Relaxed structures from a DFT study of interstitial O in amorphous In-Ga-Zn oxide (In:Ga:Zn = 4:1:1)

They can include metastable forms and reference structures, such as a clean host or a free molecule. Learned potentials proposed many of the starting structures, and made any amorphous part.

A periodic cell (Ga12In48O103Zn12), relaxed in r2SCAN:
175
Lattice="13.1745 0 0 0 13.1745 0 0 0 13.1745" pbc="T T T"
O 6.997 9.45 0.045
In 7.717 0.41 0.145
In 10.256 3.695 0.276
Zn 3.667 8.671 0.329
In 5.672 11.072 0.318
Ga 2.84 0.16 0.505
Ga 10.92 7.159 0.524
O 1.149 12.659 0.525
O 7.913 6.669 0.589
O 1.385 3.384 0.793
O 12.723 7.187 0.801
Ga 10.677 10.692 0.76
O 4.924 7.112 0.861
Ga 6.608 7.935 0.93
O 6.227 1.838 1.113
O 12.587 10.255 1.086
In 0.532 5.351 1.241
O 11.212 12.434 1.214
O 8.985 1.694 1.331
Zn 13.002 2.408 1.334
O 2.145 9.677 1.299
O 4.065 12.21 1.365
O 3.491 1.619 1.462
O 3.808 4.692 1.589
O 6.969 12.32 1.699
O 11.985 4.207 1.779
O 4.824 9.732 1.85
O 9.213 4.355 2.002
In 0.479 8.63 2.06
Zn 5.333 0.378 2.176
In 7.56 3.046 2.189
Ga 2.87 3.168 2.212
O 9.52 10.22 2.184
In 13.122 12.159 2.235
O 10.3 7.302 2.278
In 10.47 0.756 2.411
O 1.544 6.72 2.397
Ga 3.248 10.822 2.387
In 5.085 5.934 2.64
O 12.645 1.067 2.687
In 8.448 6.309 2.654
O 6.796 7.736 2.791
Zn 8.243 11.54 2.953
O 6.81 4.929 3.172
Ga 10.154 8.891 3.229
O 1.855 11.982 3.152
O 1.444 3.206 3.459
In 10.795 4.244 3.535
O 11.959 9.448 3.654
O 4.155 7.454 3.809
In 5.535 9.226 3.752
O 12.013 10.935 3.759
O 4.119 3.247 3.869
O 10.388 2.231 3.966
Ga 2.265 7.078 3.998
O 9.509 12.772 3.967
O 4.92 0.396 4.071
O 7.193 2.426 4.174
O 1.325 8.667 4.221
O 3.912 10.702 4.221
O 6.978 10.756 4.309
In 13.011 2.039 4.531
O 9.395 5.521 4.496
Ga 5.384 2.15 4.613
O 9.204 8.351 4.656
In 2.757 12.861 4.791
O 12.372 4.006 4.896
In 8.908 1.355 5.202
In 2.5 3.732 5.163
O 2.711 5.794 5.182
In 7.694 4.607 5.345
Zn 2.411 9.901 5.344
Zn 12.719 8.678 5.463
In 10.966 12.002 5.492
In 5.849 12.122 5.497
O 12.575 0.265 5.566
O 1.813 1.405 5.689
In 4.672 6.69 5.742
O 6.079 8.388 5.713
In 7.974 9.532 5.86
O 5.872 5.116 6.138
Zn 9.774 6.993 6.085
O 7.273 0.338 6.209
O 1.666 11.583 6.243
Zn 12.258 5.228 6.311
O 11.76 7.157 6.297
O 5.224 2.361 6.434
O 11.806 10.267 6.407
O 8.464 3.027 6.531
O 9.288 11.028 6.482
O 4.168 12.935 6.478
O 9.977 0.385 6.788
O 1.044 8.661 6.928
O 3.71 9.798 6.903
Ga 0.547 0.538 7.092
O 2.699 3.644 7.183
O 8.477 5.781 7.152
O 6.63 10.833 7.217
O 3.71 7.176 7.442
O 9.09 8.473 7.43
In 3.507 1.766 7.473
O 0.638 5.498 7.528
In 6.888 2.06 7.605
In 0.288 10.558 7.638
In 5.53 9.072 7.715
O 12.786 2.022 7.849
In 3.209 11.698 7.812
In 8.241 12.37 7.766
O 11.349 4.777 8.012
Zn 6.32 5.412 8.021
Ga 2.65 8.601 8.085
In 10.367 10.011 8.13
O 12.733 12.456 8.242
O 2.066 0.419 8.296
In 9.381 4.241 8.251
In 2.676 5.459 8.302
In 12.961 7.308 8.253
In 11.05 0.946 8.448
O 6.48 7.348 8.563
In 13.105 3.867 8.805
O 12.219 9.268 8.886
O 2.015 10.259 8.907
O 7.003 3.69 8.998
O 7.176 0.571 9.067
In 8.541 7.42 9.136
O 9.812 11.892 9.132
O 9.652 2.378 9.152
O 4.617 5.327 9.205
O 1.794 7.334 9.216
O 4.233 1.841 9.471
O 4.393 8.966 9.505
O 4.137 12.147 9.675
O 1.681 4.383 9.861
O 9.285 5.638 10.005
O 9.751 9.041 10.113
Zn 13.049 12.253 10.158
In 5.192 3.666 10.341
In 2.525 0.616 10.395
O 12.427 6.925 10.404
In 5.269 7.182 10.379
In 5.587 0.261 10.506
O 11.686 0.571 10.466
In 8.225 2.294 10.648
In 3.254 10.438 10.612
O 12.137 3.751 10.732
Zn 11.147 5.48 10.776
O 7.491 7.651 11.048
In 11.831 8.974 10.977
O 1.602 11.941 11.005
In 1.389 7.14 11.232
In 10.195 12.315 11.174
O 0.971 1.783 11.265
Ga 12.287 2.034 11.402
O 6.233 2.108 11.398
O 12.011 11.105 11.406
O 5.889 5.433 11.604
O 8.999 0.717 11.732
O 3.549 7.349 11.742
O 0.752 9.051 11.67
In 1.722 3.643 11.799
In 8.043 5.699 11.897
In 8.633 9.239 11.945
O 3.822 3.619 12.024
O 3.729 0.637 12.112
O 6.439 12.405 12.085
O 8.587 3.7 12.18
O 4.042 10.226 12.42
O 1.647 5.616 12.599
O 9.353 11.124 12.642
O 10.444 5.723 12.656
In 0.744 10.855 12.675
In 4.011 5.581 12.825
O 10.568 8.762 12.828
Zn 4.789 2.177 12.987
O 11.651 2.174 13.104

A periodic cell (Ga12In48O103Zn12), relaxed in HSE06:
175
Lattice="13.1745 0 0 0 13.1745 0 0 0 13.1745" pbc="T T T"
O 7.017 9.447 0.041
In 7.707 0.394 0.149
In 10.271 3.74 0.259
Zn 3.679 8.674 0.346
In 5.68 11.06 0.314
Ga 2.846 0.15 0.503
Ga 10.921 7.178 0.535
O 1.163 12.634 0.53
O 7.899 6.644 0.572
O 1.383 3.411 0.803
Ga 10.686 10.713 0.775
O 4.941 7.108 0.854
O 12.708 7.201 0.873
Ga 6.623 7.935 0.926
O 6.232 1.828 1.111
O 12.598 10.271 1.089
In 0.533 5.371 1.236
O 11.229 12.444 1.249
O 8.968 1.634 1.342
Zn 12.985 2.439 1.341
O 2.169 9.66 1.332
O 3.483 1.622 1.444
O 4.066 12.199 1.361
O 3.832 4.691 1.584
O 6.972 12.299 1.691
O 11.989 4.236 1.791
O 4.853 9.734 1.849
O 9.213 4.32 1.978
In 0.497 8.644 2.067
Zn 5.343 0.356 2.177
In 7.582 3 2.206
Ga 2.879 3.172 2.2
O 9.533 10.233 2.192
In 13.133 12.17 2.242
O 10.25 7.324 2.264
In 10.463 0.75 2.437
O 1.584 6.724 2.364
Ga 3.255 10.818 2.393
In 5.115 5.929 2.624
In 8.446 6.268 2.617
O 12.641 1.088 2.7
O 6.814 7.724 2.783
Zn 8.241 11.54 2.968
O 6.82 4.909 3.159
Ga 10.149 8.896 3.234
O 1.863 11.999 3.16
O 1.483 3.2 3.48
In 10.79 4.216 3.534
In 5.545 9.215 3.747
O 11.956 9.473 3.653
O 4.185 7.429 3.803
O 12.018 10.927 3.763
O 10.302 2.238 3.942
O 4.142 3.225 3.861
Ga 2.287 7.07 3.967
O 9.518 12.767 3.993
O 4.928 0.371 4.077
O 7.185 2.392 4.169
O 1.32 8.636 4.223
O 3.895 10.652 4.21
O 6.966 10.754 4.327
In 13.083 2.033 4.533
O 9.392 5.509 4.457
Ga 5.39 2.123 4.618
O 9.228 8.389 4.688
In 2.76 12.838 4.809
O 12.352 3.96 4.896
In 2.564 3.749 5.149
In 8.899 1.351 5.217
O 2.724 5.8 5.163
In 7.708 4.629 5.35
Zn 2.408 9.88 5.357
Zn 12.71 8.685 5.47
In 10.972 12.01 5.508
In 5.863 12.124 5.518
O 12.564 0.288 5.577
O 1.817 1.378 5.696
In 4.669 6.704 5.747
O 6.072 8.399 5.718
In 7.975 9.545 5.873
O 5.883 5.141 6.121
Zn 9.78 7.012 6.091
O 7.282 0.33 6.223
Zn 12.266 5.211 6.304
O 11.77 7.15 6.309
O 1.669 11.566 6.253
O 5.22 2.324 6.441
O 11.81 10.283 6.418
O 8.438 3.032 6.524
O 9.292 11.036 6.495
O 4.165 12.903 6.473
O 9.976 0.393 6.812
O 1.046 8.672 6.945
O 3.714 9.792 6.926
Ga 0.543 0.536 7.101
O 8.499 5.781 7.12
O 2.724 3.649 7.159
O 6.638 10.824 7.226
O 3.688 7.16 7.437
In 3.499 1.768 7.48
O 0.626 5.5 7.547
O 9.075 8.488 7.453
In 6.889 2.063 7.609
In 5.535 9.077 7.719
In 0.291 10.557 7.65
In 3.201 11.694 7.816
In 8.246 12.371 7.776
O 12.802 2.017 7.879
O 11.338 4.715 7.976
Zn 6.29 5.408 8.017
Ga 2.658 8.599 8.1
In 10.364 10.013 8.132
In 9.369 4.256 8.245
In 12.973 7.32 8.25
O 12.742 12.453 8.239
O 2.074 0.42 8.298
In 2.659 5.448 8.306
In 11.045 1.008 8.441
O 6.473 7.346 8.569
In 13.092 3.873 8.808
O 12.21 9.274 8.882
O 2.026 10.258 8.923
O 6.969 3.697 8.981
O 7.152 0.564 9.051
O 9.602 2.388 9.137
O 9.777 11.855 9.147
O 4.593 5.326 9.21
O 1.795 7.33 9.225
In 8.528 7.442 9.151
O 4.214 1.843 9.475
O 4.398 8.961 9.505
O 4.146 12.152 9.667
O 1.681 4.338 9.843
O 9.274 5.658 9.986
O 9.752 9.037 10.125
Zn 13.037 12.277 10.15
In 5.177 3.667 10.332
In 2.518 0.627 10.397
O 12.424 6.94 10.379
In 5.249 7.174 10.368
In 5.588 0.269 10.5
O 11.659 0.595 10.453
In 3.285 10.463 10.609
In 8.224 2.298 10.664
O 12.108 3.752 10.705
Zn 11.141 5.501 10.771
In 11.82 8.979 10.966
O 1.6 11.951 10.998
O 7.495 7.659 11.052
In 1.388 7.164 11.233
In 10.181 12.318 11.157
O 0.965 1.799 11.274
O 6.229 2.121 11.374
Ga 12.283 2.05 11.395
O 12.006 11.12 11.389
O 5.881 5.441 11.584
O 8.963 0.697 11.717
O 3.543 7.327 11.743
O 0.71 9.045 11.703
In 1.728 3.653 11.797
In 8.019 5.703 11.875
O 3.822 3.634 12.023
In 8.651 9.239 11.952
O 3.715 0.64 12.105
O 8.617 3.726 12.149
O 6.409 12.421 12.095
O 4.064 10.207 12.406
O 1.604 5.62 12.572
In 0.699 10.877 12.646
O 9.384 11.122 12.636
O 10.475 5.741 12.659
In 4.019 5.583 12.825
O 10.578 8.763 12.818
Zn 4.787 2.172 12.985
O 11.647 2.22 13.092

A periodic cell (Ga12In48O103Zn12, charge -1, net moment 1 μB), relaxed in r2SCAN:
175
Lattice="13.1745 0 0 0 13.1745 0 0 0 13.1745" pbc="T T T"
In 7.761 0.347 0.144
O 7.023 9.434 0.051
In 10.245 3.704 0.229
Zn 3.616 8.69 0.326
In 5.674 11.047 0.28
Ga 2.872 0.179 0.483
Ga 10.945 7.139 0.457
O 1.173 12.702 0.461
O 7.763 6.532 0.553
O 12.744 7.209 0.721
O 1.387 3.421 0.774
O 4.862 7.138 0.824
Ga 10.712 10.738 0.809
Ga 6.576 7.899 0.868
O 6.242 1.796 1.084
O 12.589 10.324 1.125
In 0.539 5.399 1.216
O 11.213 12.509 1.17
O 8.99 1.658 1.32
Zn 12.979 2.483 1.296
O 2.103 9.728 1.263
O 4.106 12.222 1.311
O 3.497 1.647 1.426
O 3.829 4.686 1.538
O 11.975 4.261 1.738
O 7 12.261 1.685
O 4.79 9.737 1.831
O 9.205 4.322 1.961
O 10.166 7.245 2.122
In 0.427 8.644 2.131
Zn 5.381 0.342 2.159
In 7.568 3.014 2.157
Ga 2.869 3.189 2.18
In 13.171 12.298 2.175
O 9.69 10.213 2.297
In 10.476 0.758 2.444
O 1.557 6.74 2.383
Ga 3.261 10.857 2.365
In 5.098 5.927 2.592
In 8.405 6.271 2.6
O 12.646 1.18 2.66
O 6.776 7.721 2.733
Zn 8.293 11.478 2.939
O 6.798 4.899 3.149
O 1.95 12.093 3.078
Ga 10.303 8.743 3.231
O 1.463 3.249 3.446
In 10.79 4.254 3.497
O 12.082 8.717 3.588
In 5.555 9.221 3.71
O 4.129 3.272 3.837
O 4.217 7.434 3.778
O 12.298 11.578 3.946
O 4.937 0.42 4.042
O 10.354 2.253 3.965
Ga 2.32 7.123 3.959
O 9.448 12.797 3.963
O 1.561 8.771 4.149
O 7.189 2.432 4.153
O 4.014 10.797 4.205
O 7.001 10.736 4.278
In 13.047 2.091 4.516
O 9.381 5.505 4.457
Ga 5.383 2.167 4.585
O 9.202 8.314 4.62
In 2.785 12.914 4.767
O 12.361 4.039 4.872
In 2.531 3.776 5.142
In 8.871 1.364 5.189
O 2.723 5.833 5.165
In 7.688 4.599 5.314
Zn 2.485 9.977 5.292
Zn 12.643 8.653 5.408
In 5.831 12.097 5.451
In 10.924 12.068 5.498
O 12.556 0.378 5.614
O 1.84 1.445 5.68
In 4.687 6.702 5.722
O 6.083 8.398 5.691
In 7.994 9.524 5.813
O 5.868 5.116 6.109
Zn 9.744 6.99 6.065
O 7.24 0.335 6.199
O 1.679 11.62 6.205
Zn 12.219 5.233 6.31
O 5.207 2.389 6.404
O 11.702 7.145 6.387
O 11.752 10.278 6.355
O 8.434 3.022 6.524
O 9.259 11.049 6.473
O 4.177 12.959 6.465
O 9.952 0.408 6.785
O 0.983 8.651 6.864
O 3.708 9.82 6.873
Ga 0.55 0.57 7.106
O 8.458 5.771 7.121
O 2.694 3.67 7.165
O 6.613 10.842 7.188
In 3.495 1.785 7.447
O 3.71 7.21 7.414
O 9.068 8.491 7.414
O 0.62 5.503 7.512
In 0.268 10.569 7.54
In 6.854 2.052 7.589
In 5.526 9.084 7.69
In 3.206 11.717 7.791
In 8.208 12.369 7.759
O 12.791 2.022 7.9
O 11.33 4.731 8.005
Zn 6.333 5.415 7.989
Ga 2.599 8.617 7.995
In 10.358 10.029 8.104
In 9.356 4.228 8.231
In 12.931 7.328 8.227
O 12.735 12.451 8.221
O 2.065 0.431 8.284
In 2.663 5.489 8.27
In 11.04 0.934 8.451
O 6.48 7.352 8.538
In 13.11 3.885 8.796
O 1.993 10.266 8.843
O 12.217 9.312 8.862
O 6.994 3.688 8.972
O 7.155 0.573 9.062
O 9.645 2.37 9.148
O 4.609 5.329 9.15
In 8.535 7.446 9.123
O 9.809 11.92 9.122
O 1.778 7.364 9.167
O 4.227 1.845 9.439
O 4.422 8.996 9.487
O 4.116 12.144 9.666
O 1.682 4.432 9.854
O 9.27 5.647 9.961
O 9.742 9.076 10.083
Zn 13.055 12.209 10.135
In 5.175 3.67 10.3
In 5.251 7.191 10.331
In 2.517 0.6 10.383
O 12.418 6.938 10.37
In 5.566 0.255 10.509
O 11.702 0.558 10.46
In 8.206 2.259 10.627
In 3.218 10.408 10.577
O 12.153 3.764 10.722
Zn 11.137 5.48 10.726
O 7.503 7.664 11.038
In 11.843 8.992 10.95
O 1.603 11.919 10.996
O 0.982 1.797 11.239
In 1.383 7.14 11.189
In 10.217 12.3 11.182
Ga 12.296 2.036 11.371
O 6.215 2.113 11.369
O 12.02 11.103 11.407
O 5.871 5.44 11.541
O 0.79 9.074 11.607
O 9.001 0.693 11.709
O 3.538 7.348 11.674
In 1.721 3.657 11.78
In 8.026 5.679 11.84
In 8.659 9.246 11.938
O 3.822 3.62 11.995
O 3.75 0.643 12.078
O 8.578 3.682 12.134
O 6.457 12.383 12.06
O 4.04 10.21 12.382
O 1.661 5.632 12.57
O 10.416 5.716 12.59
In 0.783 10.824 12.711
O 9.37 11.124 12.683
In 4 5.594 12.778
O 10.589 8.743 12.764
Zn 4.807 2.191 12.968
O 11.65 2.201 13.065

A periodic cell (Ga12In48O103Zn12, charge -1, net moment 1 μB), relaxed in HSE06:
175
Lattice="13.1745 0 0 0 13.1745 0 0 0 13.1745" pbc="T T T"
O 7.038 9.43 0.043
In 7.75 0.332 0.149
In 10.257 3.745 0.21
Zn 3.624 8.7 0.345
In 5.679 11.034 0.278
Ga 2.885 0.174 0.474
O 7.741 6.504 0.536
Ga 10.945 7.151 0.459
O 1.194 12.681 0.46
O 1.382 3.453 0.781
O 4.875 7.138 0.815
O 12.733 7.22 0.756
Ga 10.725 10.775 0.834
Ga 6.589 7.896 0.86
O 6.247 1.786 1.086
O 12.595 10.344 1.13
In 0.539 5.421 1.203
O 11.233 12.533 1.202
O 8.97 1.598 1.339
Zn 12.963 2.523 1.311
O 2.105 9.725 1.285
O 4.106 12.216 1.31
O 3.485 1.659 1.397
O 3.842 4.697 1.538
O 7.005 12.237 1.678
O 11.976 4.297 1.751
O 4.808 9.741 1.827
O 9.206 4.286 1.938
O 10.113 7.274 2.093
In 0.426 8.651 2.142
Zn 5.398 0.316 2.163
In 7.587 2.973 2.174
Ga 2.877 3.196 2.169
In 0.016 12.333 2.168
O 9.71 10.229 2.313
O 1.573 6.75 2.357
Ga 3.259 10.856 2.37
In 10.47 0.757 2.475
In 5.125 5.93 2.575
In 8.402 6.23 2.562
O 12.643 1.207 2.676
O 6.788 7.71 2.721
Zn 8.295 11.48 2.961
O 6.804 4.881 3.132
O 1.95 12.111 3.089
Ga 10.297 8.738 3.232
O 1.498 3.24 3.465
In 10.787 4.23 3.497
O 12.076 8.681 3.581
In 5.563 9.214 3.703
O 4.151 3.244 3.826
O 4.24 7.419 3.769
O 10.277 2.262 3.946
Ga 2.339 7.117 3.93
O 12.267 11.618 3.922
O 4.952 0.393 4.049
O 9.459 12.796 3.995
O 7.184 2.408 4.152
O 1.555 8.742 4.164
O 3.994 10.757 4.19
O 6.989 10.735 4.296
O 9.373 5.494 4.416
In 13.111 2.087 4.526
Ga 5.39 2.14 4.591
O 9.221 8.345 4.648
In 2.786 12.891 4.786
O 12.344 3.999 4.872
In 2.593 3.786 5.126
O 2.742 5.832 5.134
In 8.862 1.363 5.206
In 7.698 4.614 5.313
Zn 2.488 9.953 5.303
Zn 12.628 8.652 5.41
In 5.846 12.099 5.473
In 10.934 12.094 5.532
O 12.561 0.405 5.632
O 1.856 1.424 5.691
In 4.683 6.716 5.723
O 6.075 8.411 5.694
In 7.997 9.537 5.826
O 5.878 5.141 6.088
Zn 9.747 7.008 6.075
O 7.25 0.328 6.215
O 1.684 11.598 6.212
Zn 12.226 5.217 6.306
O 5.204 2.352 6.41
O 11.71 7.136 6.4
O 11.764 10.302 6.357
O 8.409 3.027 6.519
O 9.266 11.057 6.49
O 4.176 12.926 6.46
O 9.955 0.42 6.809
O 0.983 8.659 6.89
O 3.712 9.813 6.894
Ga 0.541 0.573 7.125
O 2.719 3.676 7.139
O 8.472 5.765 7.089
O 6.624 10.834 7.196
In 3.485 1.788 7.45
O 3.685 7.191 7.405
O 9.057 8.504 7.434
O 0.608 5.5 7.533
In 6.854 2.056 7.594
In 0.272 10.566 7.552
In 5.531 9.088 7.691
In 3.197 11.711 7.792
In 8.212 12.371 7.772
O 12.803 2.015 7.947
O 11.317 4.674 7.974
Zn 6.315 5.415 7.979
Ga 2.608 8.613 8.015
In 10.355 10.036 8.106
In 9.342 4.241 8.225
In 12.942 7.338 8.223
O 12.745 12.446 8.225
O 2.072 0.43 8.286
In 2.647 5.474 8.273
In 11.033 0.984 8.458
O 6.475 7.353 8.546
In 13.094 3.891 8.805
O 12.204 9.318 8.856
O 2.005 10.265 8.86
O 7.134 0.568 9.05
O 6.963 3.696 8.955
O 9.598 2.378 9.136
O 4.589 5.327 9.149
In 8.524 7.475 9.143
O 9.787 11.903 9.133
O 1.78 7.353 9.177
O 4.209 1.849 9.44
O 4.42 8.988 9.48
O 4.128 12.151 9.653
O 1.684 4.378 9.834
O 9.26 5.667 9.94
O 9.736 9.091 10.086
Zn 13.049 12.224 10.137
In 5.163 3.672 10.289
O 12.414 6.95 10.344
In 5.222 7.175 10.311
In 2.511 0.61 10.383
In 5.565 0.263 10.506
O 11.68 0.579 10.459
In 8.207 2.257 10.643
In 3.254 10.437 10.571
O 12.126 3.764 10.704
Zn 11.129 5.5 10.719
In 11.832 8.999 10.938
O 7.519 7.668 11.046
O 1.609 11.926 10.994
In 1.381 7.163 11.19
In 10.209 12.299 11.17
O 0.981 1.808 11.256
O 6.212 2.125 11.347
Ga 12.297 2.05 11.372
O 12.018 11.114 11.398
O 5.862 5.451 11.518
O 0.747 9.066 11.635
O 8.968 0.668 11.7
O 3.532 7.329 11.67
In 1.734 3.664 11.778
In 8.003 5.681 11.818
In 8.678 9.245 11.947
O 3.826 3.638 11.994
O 3.745 0.645 12.064
O 8.602 3.703 12.103
O 6.428 12.398 12.073
O 4.054 10.197 12.371
O 1.631 5.636 12.541
O 10.437 5.726 12.588
O 10.596 8.723 12.732
In 0.759 10.83 12.697
O 9.407 11.12 12.684
In 4.005 5.6 12.777
Zn 4.81 2.189 12.966
O 11.647 2.245 13.06

A periodic cell (Ga12In48O103Zn12, charge -2), relaxed in r2SCAN:
175
Lattice="13.1745 0 0 0 13.1745 0 0 0 13.1745" pbc="T T T"
In 7.781 0.347 0.178
In 10.216 3.642 0.252
Zn 3.608 8.679 0.341
In 5.662 11.04 0.28
Ga 10.927 7.112 0.446
Ga 2.853 0.166 0.504
O 1.167 12.664 0.511
O 7.756 6.53 0.556
O 12.73 7.186 0.704
O 1.39 3.422 0.778
O 4.851 7.122 0.844
Ga 10.669 10.797 0.814
O 11.127 12.584 0.843
Ga 6.564 7.894 0.873
O 6.245 1.787 1.107
O 12.546 10.328 1.131
Zn 12.97 2.465 1.238
In 0.52 5.381 1.223
O 2.085 9.692 1.286
O 4.072 12.204 1.345
O 3.49 1.634 1.448
O 9.035 1.633 1.382
O 3.818 4.668 1.552
O 11.959 4.247 1.731
O 6.95 12.236 1.663
O 4.783 9.72 1.832
O 9.193 4.315 1.981
O 10.155 7.258 2.109
In 0.4 8.62 2.111
Zn 5.367 0.324 2.169
In 7.583 2.982 2.182
Ga 2.848 3.174 2.205
O 9.591 10.188 2.224
In 13.152 12.26 2.235
O 1.523 6.721 2.404
Ga 3.236 10.826 2.381
In 10.502 0.533 2.506
O 12.676 1.178 2.572
In 5.082 5.908 2.607
In 8.4 6.282 2.606
O 6.769 7.727 2.736
Zn 8.232 11.47 2.937
O 6.796 4.91 3.157
Ga 10.3 8.784 3.198
O 1.899 12.015 3.154
O 1.438 3.201 3.468
In 10.776 4.232 3.489
O 11.586 11.997 3.507
O 12.074 8.709 3.564
In 5.539 9.21 3.723
O 4.195 7.424 3.786
O 4.108 3.269 3.861
O 9.124 12.89 3.947
O 10.488 2.19 4
Ga 2.297 7.09 3.979
O 4.961 0.419 4.062
O 7.186 2.481 4.193
O 1.528 8.735 4.192
O 3.998 10.764 4.201
O 6.973 10.719 4.298
In 12.891 2.09 4.443
O 9.382 5.504 4.463
Ga 5.375 2.18 4.601
O 9.209 8.329 4.593
O 12.373 4.092 4.842
In 2.804 12.899 4.793
In 8.879 1.389 5.193
In 2.481 3.72 5.175
O 2.731 5.787 5.16
In 7.689 4.604 5.321
Zn 2.504 9.944 5.306
Zn 12.69 8.655 5.372
In 11.007 12.113 5.448
In 5.888 12.117 5.48
O 12.659 0.439 5.659
In 4.686 6.688 5.723
O 6.094 8.381 5.695
O 1.988 1.449 5.752
In 8.023 9.54 5.809
Zn 9.766 7.003 6.038
O 5.879 5.116 6.128
O 1.728 11.593 6.206
O 7.261 0.353 6.264
Zn 12.232 5.264 6.289
O 11.842 10.321 6.266
O 5.226 2.394 6.422
O 11.726 7.175 6.372
O 8.452 3.035 6.537
O 9.322 11.062 6.465
O 4.232 12.927 6.489
O 10.005 0.417 6.756
O 1.02 8.661 6.882
O 3.741 9.812 6.89
Ga 0.592 0.642 7.141
O 8.481 5.782 7.14
O 2.699 3.676 7.208
O 6.676 10.829 7.206
O 3.717 7.203 7.414
O 9.1 8.493 7.382
In 3.515 1.78 7.452
O 0.639 5.526 7.498
In 0.299 10.589 7.526
In 6.87 2.054 7.609
In 5.559 9.08 7.693
In 3.238 11.71 7.807
In 8.271 12.381 7.773
O 12.823 2.037 7.994
O 11.345 4.741 7.97
Zn 6.343 5.411 8.003
Ga 2.63 8.624 8.015
In 10.381 10.049 8.084
In 9.385 4.221 8.233
In 12.956 7.35 8.211
O 12.764 12.465 8.217
O 2.094 0.414 8.312
In 2.682 5.5 8.28
In 11.06 0.904 8.46
O 6.494 7.349 8.536
In 13.129 3.93 8.791
O 12.226 9.332 8.832
O 2.009 10.275 8.855
O 7.007 3.687 8.988
O 7.187 0.582 9.093
In 8.563 7.421 9.084
O 9.862 11.956 9.146
O 9.665 2.359 9.152
O 4.629 5.331 9.165
O 1.793 7.377 9.177
O 4.244 1.842 9.451
O 4.433 8.993 9.491
O 4.133 12.135 9.693
O 1.681 4.506 9.886
O 9.29 5.63 9.962
O 9.742 9.061 10.03
Zn 13.073 12.201 10.12
In 5.187 3.67 10.318
O 12.424 6.938 10.348
In 5.275 7.19 10.344
In 2.534 0.597 10.4
In 5.585 0.252 10.52
O 11.732 0.555 10.468
In 8.209 2.245 10.624
In 3.208 10.402 10.596
O 12.175 3.792 10.697
Zn 11.144 5.485 10.748
In 11.835 8.98 10.927
O 7.518 7.628 11.01
O 1.605 11.926 11.016
O 1.006 1.817 11.231
In 1.389 7.13 11.191
Ga 12.319 2.061 11.325
In 10.272 12.335 11.274
O 6.214 2.113 11.386
O 12.04 11.082 11.378
O 5.878 5.434 11.56
O 0.796 9.07 11.61
O 8.995 0.698 11.729
O 3.551 7.341 11.678
In 1.73 3.673 11.789
In 8.043 5.665 11.848
In 8.65 9.213 11.902
O 3.828 3.614 12.007
O 3.743 0.636 12.108
O 8.555 3.66 12.147
O 6.451 12.399 12.085
O 4.017 10.208 12.402
O 1.67 5.643 12.594
O 10.4 5.669 12.601
O 9.335 11.061 12.628
O 10.575 8.667 12.689
In 0.729 10.831 12.71
In 4.003 5.588 12.79
Zn 4.808 2.178 12.986
O 11.664 2.234 13.001
O 6.975 9.402 13.166
